Computed properties of Fe4AlGa3Ge4 (I4mm)

This crystal was built from FeAlGe (P4/nmm; itself a constructed crystal) by replacing 75% of the Al by Ga in an ordered pattern.

We optimised the atoms and lattice with plane-wave r2SCAN in our DFT code, keeping the symmetry. For comparison we relaxed it with the hybrid HSE06 (our DFT code) and PBEsol (our DFT code).

Computing times, on virtual CPUs of a shared AMD EPYC server
Method | k-points | One run
r2SCAN (our DFT code) | 6×6×6 | 84 s on 1 CPU
PBEsol (our DFT code) | 6×6×6 | 49 s on 1 CPU
SCAN (VASP) | 6×6×6 | not given
HSE06 (our DFT code) | 6×6×6 | 92 s on 8 CPUs
One run is the wall time to compute the 12-atom cell from scratch, at fixed geometry with those k-points, plus any analysis of its bands, orbitals and charges, which differs between methods.

The properties listed below are for a state with no moment on Fe. HSE06 tends to make a metal's bands too wide and its moments too large, so a GGA is often nearer to measurement. The density of states is a broadened average over interpolated bands, and can be 20% or more from the value at the Fermi level itself.

Formation energy (eV/atom): r2SCAN gives 0.016, HSE06 gives 0.223, PBEsol gives −0.229
Volume per atom (Å³): r2SCAN gives 14.13, HSE06 gives 14.03, PBEsol gives 14.00
Bulk modulus (GPa): HSE06 gives 150, PBEsol gives 144
Density of states within 0.4 eV of E_F (states/eV per atom): r2SCAN gives 0.52, HSE06 gives 0.31, PBEsol gives 0.62
Shear modulus (GPa): HSE06 gives 98, PBEsol gives 85

It has no band gap in r2SCAN, and the states at the Fermi level are mainly Fe d. It has none in HSE06 either. The machine-learned potential SevenNet-l3i5 disagrees on the shear modulus, giving 36 GPa.

At 0 K, r2SCAN finds no imaginary vibration at the zone centre.

data_Fe4AlGa3Ge4
_symmetry_space_group_name_H-M 'I4mm'
_symmetry_Int_Tables_number 107
_cell_length_a 5.59
_cell_length_b 5.59
_cell_length_c 10.848
_cell_angle_alpha 90
_cell_angle_beta 90
_cell_angle_gamma 90
loop_
_atom_site_label
_atom_site_fract_x
_atom_site_fract_y
_atom_site_fract_z
Ga1 0 0.5 0.1106
Ga2 0 0 0.8908
Al1 0 0 0.3852
Fe1 0.2512 0.2512 0.2504
Ge1 0 0.5 0.3799
Ge2 0 0 0.1225
Ge3 0 0 0.6188